Relaxed structures: Fm-3m Cu(110) on P21/c As2Se3(010)

6 cells of Cu(110) on 1 of As2Se3(010), with [1-1-2] along [100]; the film is strained by −1.2% and −2.2% in the plane and +1.6% along its normal. The learned potential PET-MAD placed the film on the substrate, for up to three pairs of terminations. DFT then relaxed up to 6 Å on each side of the interface, with the rest of the substrate held and the rest of the film rigid, and the same atoms of each slab alone.

The interface (As20Cu60Se30), relaxed in r2SCAN+rVV10:
110
Lattice="4.3063 0 0 -0.1093 12.1222 0 0 0 50.4" pbc="T T F"
Se 2.314 10.37 7.173
Se 2.379 4.961 7.329
As 3.853 12.05 8.023
As 3.94 3.297 8.165
Se 0.331 7.639 8.222
Se 2.532 1.573 9.162
As 1.745 9.346 9.257
As 1.745 6.024 9.375
Se 0.171 11.004 10.081
Se 0.216 4.325 10.258
Se 4.123 7.921 12.158
Se 4.177 1.185 12.442
As 2.615 6.195 13.005
As 2.608 2.859 13.223
Se 1.805 10.65 13.27
Se 4.013 4.589 14.23
As 0.4 8.92 14.276
As 0.517 0.134 14.495
Se 1.97 7.246 15.057
Se 2.025 1.86 15.342
Se 2.172 10.262 17.148
Se 2.227 4.877 17.433
As 3.68 11.988 17.996
As 3.797 3.203 18.214
Se 0.184 7.533 18.261
Se 2.391 1.472 19.221
As 1.589 9.264 19.267
As 1.582 5.927 19.486
Se 0.02 10.938 20.048
Se 0.074 4.201 20.333
Se 4.123 7.921 22.14
Se 4.177 1.185 22.424
As 2.615 6.195 22.987
As 2.608 2.859 23.205
Se 1.805 10.65 23.252
Se 4.013 4.589 24.212
As 0.4 8.92 24.258
As 0.517 0.134 24.477
Se 1.97 7.246 25.039
Se 2.025 1.86 25.324
Se 2.143 11.002 27.327
Se 2.144 4.881 27.657
Se 0.217 7.868 27.738
As 3.839 0.224 28.41
As 3.701 3.482 28.422
As 2.195 8.839 28.625
Se 2.393 1.731 29.888
Se -0.044 10.937 30.545
Se 0.217 4.666 30.601
As 1.934 7.443 30.846
Cu 3.762 0.955 31.802
Cu 3.981 6.922 31.833
Cu 2.194 11.033 31.821
Cu 1.053 2.847 31.874
Cu 2.432 4.964 31.86
Cu 0.773 9.065 31.986
Cu 2.967 8.972 33.142
Cu 1.634 0.905 33.183
Cu 3.15 2.902 33.179
Cu 0.271 4.901 33.218
Cu 0.054 11.055 33.186
Cu 1.686 6.939 33.259
Cu 3.796 0.908 34.444
Cu 2.238 10.997 34.423
Cu 0.981 2.893 34.459
Cu 2.404 4.908 34.464
Cu 3.808 6.947 34.458
Cu 0.825 8.995 34.469
Cu 1.664 0.879 35.748
Cu 3.112 2.909 35.747
Cu 0.23 4.924 35.734
Cu 1.632 6.949 35.743
Cu 3.002 8.973 35.717
Cu 0.105 11 35.731
Cu 3.819 0.889 37.002
Cu 0.948 2.906 37.001
Cu 2.365 4.931 37.015
Cu 3.775 6.948 37.003
Cu 0.866 8.973 37.001
Cu 2.281 10.983 36.999
Cu 1.67 0.887 38.276
Cu 3.087 2.908 38.276
Cu 0.198 4.928 38.276
Cu 1.615 6.948 38.276
Cu 3.032 8.969 38.276
Cu 0.143 10.989 38.276
Cu 3.823 0.887 39.532
Cu 0.933 2.907 39.532
Cu 2.351 4.928 39.532
Cu 3.768 6.948 39.532
Cu 0.879 8.969 39.532
Cu 2.296 10.989 39.532
Cu 1.671 0.89 40.788
Cu 3.088 2.911 40.788
Cu 0.199 4.931 40.788
Cu 1.617 6.951 40.788
Cu 3.034 8.972 40.788
Cu 0.145 10.992 40.788
Cu 3.822 0.888 42.09
Cu 0.933 2.908 42.09
Cu 2.351 4.929 42.09
Cu 3.768 6.949 42.09
Cu 0.879 8.969 42.09
Cu 2.296 10.99 42.09
Cu 1.668 0.887 43.258
Cu 3.085 2.908 43.258
Cu 0.196 4.928 43.258
Cu 1.613 6.948 43.258
Cu 3.03 8.969 43.258
Cu 0.141 10.989 43.258

The strained slab of Fm-3m Cu(110) alone (Cu60), relaxed in r2SCAN+rVV10:
60
Lattice="4.3063 0 0 -0.1093 12.1222 0 0 0 25.6" pbc="T T F"
Cu 3.826 0.882 7.142
Cu 0.937 2.903 7.142
Cu 2.354 4.924 7.142
Cu 3.772 6.944 7.143
Cu 0.883 8.964 7.142
Cu 2.3 10.984 7.142
Cu 1.673 0.883 8.308
Cu 3.09 2.903 8.308
Cu 0.201 4.923 8.309
Cu 1.619 6.944 8.309
Cu 3.036 8.964 8.309
Cu 0.147 10.984 8.308
Cu 3.827 0.883 9.632
Cu 0.937 2.903 9.632
Cu 2.354 4.923 9.632
Cu 3.772 6.944 9.633
Cu 0.883 8.964 9.632
Cu 2.3 10.985 9.632
Cu 1.673 0.883 10.89
Cu 3.091 2.903 10.89
Cu 0.202 4.923 10.89
Cu 1.619 6.944 10.89
Cu 3.036 8.964 10.89
Cu 0.147 10.985 10.89
Cu 3.827 0.883 12.164
Cu 0.938 2.903 12.164
Cu 2.355 4.924 12.164
Cu 3.772 6.944 12.165
Cu 0.883 8.964 12.164
Cu 2.3 10.985 12.164
Cu 1.674 0.883 13.433
Cu 3.091 2.904 13.433
Cu 0.202 4.924 13.433
Cu 1.62 6.944 13.433
Cu 3.037 8.965 13.433
Cu 0.148 10.985 13.433
Cu 3.827 0.883 14.689
Cu 0.938 2.904 14.689
Cu 2.355 4.924 14.689
Cu 3.773 6.944 14.689
Cu 0.883 8.965 14.689
Cu 2.301 10.985 14.689
Cu 1.676 0.886 15.945
Cu 3.093 2.907 15.945
Cu 0.204 4.927 15.945
Cu 1.621 6.948 15.945
Cu 3.038 8.968 15.945
Cu 0.149 10.988 15.945
Cu 3.827 0.884 17.247
Cu 0.938 2.904 17.247
Cu 2.355 4.925 17.247
Cu 3.772 6.945 17.247
Cu 0.883 8.966 17.247
Cu 2.3 10.986 17.247
Cu 1.673 0.883 18.415
Cu 3.09 2.904 18.415
Cu 0.201 4.924 18.415
Cu 1.618 6.944 18.415
Cu 3.035 8.965 18.415
Cu 0.146 10.985 18.415
